Relaxed structures from a DFT study of CF3CHO adsorbed on Ir(111)

They can include metastable forms and reference structures, such as a clean host or a free molecule. Learned potentials proposed many of the starting structures, and made any amorphous part.

A slab (C2F3HIr96O), relaxed in rev-vdW-DF2 with the first 64 atoms held:
103
Lattice="10.9144 0 0 -5.4572 9.4522 0 0 0 27.5" pbc="T T F"
Ir 1.364 0.788 6
Ir 4.093 0.788 6
Ir 6.822 0.788 6
Ir 9.55 0.788 6
Ir 0 3.151 6
Ir 2.729 3.151 6
Ir 5.457 3.151 6
Ir 8.186 3.151 6
Ir -1.364 5.514 6
Ir 1.364 5.514 6
Ir 4.093 5.514 6
Ir 6.822 5.514 6
Ir -2.729 7.877 6
Ir 0 7.877 6
Ir 2.729 7.877 6
Ir 5.457 7.877 6
Ir 0 0 8.228
Ir 2.729 0 8.228
Ir 5.457 0 8.228
Ir 8.186 0 8.228
Ir -1.364 2.363 8.228
Ir 1.364 2.363 8.228
Ir 4.093 2.363 8.228
Ir 6.822 2.363 8.228
Ir -2.729 4.726 8.228
Ir 0 4.726 8.228
Ir 2.729 4.726 8.228
Ir 5.457 4.726 8.228
Ir -4.093 7.089 8.228
Ir -1.364 7.089 8.228
Ir 1.364 7.089 8.228
Ir 4.093 7.089 8.228
Ir 0 1.575 10.456
Ir 2.729 1.575 10.456
Ir 5.457 1.575 10.456
Ir 8.186 1.575 10.456
Ir -1.364 3.938 10.456
Ir 1.364 3.938 10.456
Ir 4.093 3.938 10.456
Ir 6.822 3.938 10.456
Ir -2.729 6.301 10.456
Ir 0 6.301 10.456
Ir 2.729 6.301 10.456
Ir 5.457 6.301 10.456
Ir -4.093 8.665 10.456
Ir -1.364 8.665 10.456
Ir 1.364 8.665 10.456
Ir 4.093 8.665 10.456
Ir 1.364 0.788 12.684
Ir 4.093 0.788 12.684
Ir 6.822 0.788 12.684
Ir 9.55 0.788 12.684
Ir 0 3.151 12.684
Ir 2.729 3.151 12.684
Ir 5.457 3.151 12.684
Ir 8.186 3.151 12.684
Ir -1.364 5.514 12.684
Ir 1.364 5.514 12.684
Ir 4.093 5.514 12.684
Ir 6.822 5.514 12.684
Ir -2.729 7.877 12.684
Ir 0 7.877 12.684
Ir 2.729 7.877 12.684
Ir 5.457 7.877 12.684
Ir 5.465 0.001 14.899
Ir 1.34 2.341 14.943
Ir 6.851 2.345 14.945
Ir -1.36 2.357 14.889
Ir 4.096 2.361 14.901
Ir -2.727 4.725 14.893
Ir 0.006 4.725 14.897
Ir 2.734 4.724 14.894
Ir 5.459 4.723 14.897
Ir -4.093 7.091 14.9
Ir -1.359 7.09 14.897
Ir 1.373 7.09 14.895
Ir 4.097 7.09 14.898
Ir 2.743 9.444 14.914
Ir 5.45 9.445 14.91
Ir -2.731 9.451 14.903
Ir 0.001 1.608 17.134
Ir 2.746 1.573 17.083
Ir 5.463 1.568 17.085
Ir 8.203 1.613 17.131
Ir 1.385 3.949 17.081
Ir 4.1 3.937 17.08
Ir -1.355 3.988 17.065
Ir 6.822 3.953 17.081
Ir -2.72 6.302 17.08
Ir 0.017 6.304 17.082
Ir 2.735 6.296 17.078
Ir 5.469 6.289 17.077
Ir -4.056 8.65 17.074
Ir 1.347 8.65 17.073
Ir -1.351 8.665 17.085
Ir 4.114 8.617 17.166
O 9.541 1.343 18.839
C 4.011 9.4 19.106
H 3.025 9.169 19.547
F -4.583 9.23 19.832
C 5.033 8.982 20.162
F 4.921 7.659 20.414
F 10.261 0.192 21.322

A slab (C2F3HIr96O), relaxed in rev-vdW-DF2 with the first 64 atoms held:
103
Lattice="10.9144 0 0 -5.4572 9.4522 0 0 0 27.5" pbc="T T F"
Ir 1.364 0.788 6
Ir 4.093 0.788 6
Ir 6.822 0.788 6
Ir 9.55 0.788 6
Ir 0 3.151 6
Ir 2.729 3.151 6
Ir 5.457 3.151 6
Ir 8.186 3.151 6
Ir -1.364 5.514 6
Ir 1.364 5.514 6
Ir 4.093 5.514 6
Ir 6.822 5.514 6
Ir -2.729 7.877 6
Ir 0 7.877 6
Ir 2.729 7.877 6
Ir 5.457 7.877 6
Ir 0 0 8.228
Ir 2.729 0 8.228
Ir 5.457 0 8.228
Ir 8.186 0 8.228
Ir -1.364 2.363 8.228
Ir 1.364 2.363 8.228
Ir 4.093 2.363 8.228
Ir 6.822 2.363 8.228
Ir -2.729 4.726 8.228
Ir 0 4.726 8.228
Ir 2.729 4.726 8.228
Ir 5.457 4.726 8.228
Ir -4.093 7.089 8.228
Ir -1.364 7.089 8.228
Ir 1.364 7.089 8.228
Ir 4.093 7.089 8.228
Ir 0 1.575 10.456
Ir 2.729 1.575 10.456
Ir 5.457 1.575 10.456
Ir 8.186 1.575 10.456
Ir -1.364 3.938 10.456
Ir 1.364 3.938 10.456
Ir 4.093 3.938 10.456
Ir 6.822 3.938 10.456
Ir -2.729 6.301 10.456
Ir 0 6.301 10.456
Ir 2.729 6.301 10.456
Ir 5.457 6.301 10.456
Ir -4.093 8.665 10.456
Ir -1.364 8.665 10.456
Ir 1.364 8.665 10.456
Ir 4.093 8.665 10.456
Ir 1.364 0.788 12.684
Ir 4.093 0.788 12.684
Ir 6.822 0.788 12.684
Ir 9.55 0.788 12.684
Ir 0 3.151 12.684
Ir 2.729 3.151 12.684
Ir 5.457 3.151 12.684
Ir 8.186 3.151 12.684
Ir -1.364 5.514 12.684
Ir 1.364 5.514 12.684
Ir 4.093 5.514 12.684
Ir 6.822 5.514 12.684
Ir -2.729 7.877 12.684
Ir 0 7.877 12.684
Ir 2.729 7.877 12.684
Ir 5.457 7.877 12.684
Ir 8.192 0 14.894
Ir -1.341 2.347 14.937
Ir 1.346 2.341 14.935
Ir 4.091 2.357 14.896
Ir 6.834 2.366 14.893
Ir -2.722 4.727 14.906
Ir 0.004 4.721 14.899
Ir 2.733 4.719 14.895
Ir 5.469 4.731 14.893
Ir -4.089 7.1 14.908
Ir -1.364 7.09 14.896
Ir 1.367 7.086 14.895
Ir 4.103 7.085 14.892
Ir -5.451 9.444 14.91
Ir -2.743 9.44 14.913
Ir -0.002 9.45 14.901
Ir 2.792 1.594 17.061
Ir 5.486 1.573 17.078
Ir 8.183 1.566 17.079
Ir 4.115 3.94 17.079
Ir 6.833 3.938 17.08
Ir -1.359 3.955 17.082
Ir 1.382 3.958 17.077
Ir -2.716 6.301 17.083
Ir 0.012 6.297 17.082
Ir 2.74 6.29 17.082
Ir 5.466 6.299 17.075
Ir 4.054 8.634 17.057
Ir -1.339 8.656 17.078
Ir 1.368 8.658 17.079
Ir 0.026 1.572 17.174
Ir -4.074 8.67 17.215
O 0.361 1.148 19.093
C -4.547 9.328 19.187
H 5.62 8.595 19.554
F 3.002 0.819 19.938
C -3.414 9.346 20.217
F -2.809 8.139 20.312
F 1.553 0.199 21.442

A slab (C2F3HIr96O), relaxed in rev-vdW-DF2 with the first 64 atoms held:
103
Lattice="10.9144 0 0 -5.4572 9.4522 0 0 0 27.5" pbc="T T F"
Ir 1.364 0.788 6
Ir 4.093 0.788 6
Ir 6.822 0.788 6
Ir 9.55 0.788 6
Ir 0 3.151 6
Ir 2.729 3.151 6
Ir 5.457 3.151 6
Ir 8.186 3.151 6
Ir -1.364 5.514 6
Ir 1.364 5.514 6
Ir 4.093 5.514 6
Ir 6.822 5.514 6
Ir -2.729 7.877 6
Ir 0 7.877 6
Ir 2.729 7.877 6
Ir 5.457 7.877 6
Ir 0 0 8.228
Ir 2.729 0 8.228
Ir 5.457 0 8.228
Ir 8.186 0 8.228
Ir -1.364 2.363 8.228
Ir 1.364 2.363 8.228
Ir 4.093 2.363 8.228
Ir 6.822 2.363 8.228
Ir -2.729 4.726 8.228
Ir 0 4.726 8.228
Ir 2.729 4.726 8.228
Ir 5.457 4.726 8.228
Ir -4.093 7.089 8.228
Ir -1.364 7.089 8.228
Ir 1.364 7.089 8.228
Ir 4.093 7.089 8.228
Ir 0 1.575 10.456
Ir 2.729 1.575 10.456
Ir 5.457 1.575 10.456
Ir 8.186 1.575 10.456
Ir -1.364 3.938 10.456
Ir 1.364 3.938 10.456
Ir 4.093 3.938 10.456
Ir 6.822 3.938 10.456
Ir -2.729 6.301 10.456
Ir 0 6.301 10.456
Ir 2.729 6.301 10.456
Ir 5.457 6.301 10.456
Ir -4.093 8.665 10.456
Ir -1.364 8.665 10.456
Ir 1.364 8.665 10.456
Ir 4.093 8.665 10.456
Ir 1.364 0.788 12.684
Ir 4.093 0.788 12.684
Ir 6.822 0.788 12.684
Ir 9.55 0.788 12.684
Ir 0 3.151 12.684
Ir 2.729 3.151 12.684
Ir 5.457 3.151 12.684
Ir 8.186 3.151 12.684
Ir -1.364 5.514 12.684
Ir 1.364 5.514 12.684
Ir 4.093 5.514 12.684
Ir 6.822 5.514 12.684
Ir -2.729 7.877 12.684
Ir 0 7.877 12.684
Ir 2.729 7.877 12.684
Ir 5.457 7.877 12.684
Ir 2.736 0.002 14.899
Ir 5.462 0.004 14.895
Ir 8.185 0 14.897
Ir -1.362 2.361 14.9
Ir 1.373 2.362 14.897
Ir 4.102 2.38 14.915
Ir 6.822 2.392 14.932
Ir 0.005 4.72 14.905
Ir 2.742 4.721 14.91
Ir 5.453 4.724 14.91
Ir 8.168 4.71 14.934
Ir -4.088 7.08 14.896
Ir -1.362 7.075 14.891
Ir 1.368 7.078 14.895
Ir 4.092 7.085 14.891
Ir -5.452 9.451 14.894
Ir 5.468 1.513 17.062
Ir 8.216 1.546 17.079
Ir 0.013 1.567 17.082
Ir 2.73 1.557 17.076
Ir -1.329 3.926 17.081
Ir 1.382 3.926 17.082
Ir -2.715 6.304 17.076
Ir 0.01 6.291 17.08
Ir 2.742 6.296 17.077
Ir 5.461 6.352 17.057
Ir -1.357 8.642 17.079
Ir 1.376 8.644 17.076
Ir -4.074 8.662 17.082
Ir 4.103 8.661 17.078
Ir 4.114 3.914 17.219
Ir 6.832 3.92 17.172
O 6.307 3.86 19.096
C 4.927 3.982 19.188
H 4.639 4.984 19.566
F 4.773 1.685 19.918
C 4.404 2.965 20.206
F 3.054 2.995 20.294
F 4.896 3.243 21.437

A slab (C2F3HIr96O), relaxed in rev-vdW-DF2 with the first 64 atoms held:
103
Lattice="10.9144 0 0 -5.4572 9.4522 0 0 0 27.5" pbc="T T F"
Ir 1.364 0.788 6
Ir 4.093 0.788 6
Ir 6.822 0.788 6
Ir 9.55 0.788 6
Ir 0 3.151 6
Ir 2.729 3.151 6
Ir 5.457 3.151 6
Ir 8.186 3.151 6
Ir -1.364 5.514 6
Ir 1.364 5.514 6
Ir 4.093 5.514 6
Ir 6.822 5.514 6
Ir -2.729 7.877 6
Ir 0 7.877 6
Ir 2.729 7.877 6
Ir 5.457 7.877 6
Ir 0 0 8.228
Ir 2.729 0 8.228
Ir 5.457 0 8.228
Ir 8.186 0 8.228
Ir -1.364 2.363 8.228
Ir 1.364 2.363 8.228
Ir 4.093 2.363 8.228
Ir 6.822 2.363 8.228
Ir -2.729 4.726 8.228
Ir 0 4.726 8.228
Ir 2.729 4.726 8.228
Ir 5.457 4.726 8.228
Ir -4.093 7.089 8.228
Ir -1.364 7.089 8.228
Ir 1.364 7.089 8.228
Ir 4.093 7.089 8.228
Ir 0 1.575 10.456
Ir 2.729 1.575 10.456
Ir 5.457 1.575 10.456
Ir 8.186 1.575 10.456
Ir -1.364 3.938 10.456
Ir 1.364 3.938 10.456
Ir 4.093 3.938 10.456
Ir 6.822 3.938 10.456
Ir -2.729 6.301 10.456
Ir 0 6.301 10.456
Ir 2.729 6.301 10.456
Ir 5.457 6.301 10.456
Ir -4.093 8.665 10.456
Ir -1.364 8.665 10.456
Ir 1.364 8.665 10.456
Ir 4.093 8.665 10.456
Ir 1.364 0.788 12.684
Ir 4.093 0.788 12.684
Ir 6.822 0.788 12.684
Ir 9.55 0.788 12.684
Ir 0 3.151 12.684
Ir 2.729 3.151 12.684
Ir 5.457 3.151 12.684
Ir 8.186 3.151 12.684
Ir -1.364 5.514 12.684
Ir 1.364 5.514 12.684
Ir 4.093 5.514 12.684
Ir 6.822 5.514 12.684
Ir -2.729 7.877 12.684
Ir 0 7.877 12.684
Ir 2.729 7.877 12.684
Ir 5.457 7.877 12.684
Ir 5.465 0.001 14.899
Ir 1.34 2.341 14.943
Ir 6.851 2.345 14.945
Ir -1.361 2.357 14.89
Ir 4.096 2.361 14.901
Ir -2.727 4.725 14.893
Ir 0.006 4.724 14.897
Ir 2.734 4.723 14.893
Ir 5.459 4.723 14.897
Ir -4.093 7.091 14.899
Ir -1.359 7.09 14.897
Ir 1.373 7.09 14.895
Ir 4.097 7.09 14.898
Ir 2.743 9.444 14.914
Ir 5.45 9.445 14.91
Ir -2.73 9.451 14.903
Ir 0.001 1.608 17.134
Ir 2.746 1.573 17.083
Ir 5.463 1.568 17.085
Ir 8.203 1.613 17.131
Ir 1.385 3.949 17.081
Ir 4.1 3.937 17.08
Ir -1.355 3.988 17.065
Ir 6.821 3.953 17.081
Ir -2.72 6.302 17.08
Ir 0.017 6.303 17.082
Ir 2.735 6.296 17.078
Ir 5.469 6.289 17.077
Ir -4.056 8.65 17.074
Ir 1.347 8.65 17.073
Ir -1.351 8.665 17.085
Ir 4.114 8.617 17.166
O 9.54 1.342 18.839
C 4.01 9.399 19.106
H 3.025 9.167 19.546
F -4.584 9.241 19.837
C 5.033 8.981 20.161
F 4.93 7.655 20.404
F 10.252 0.18 21.326
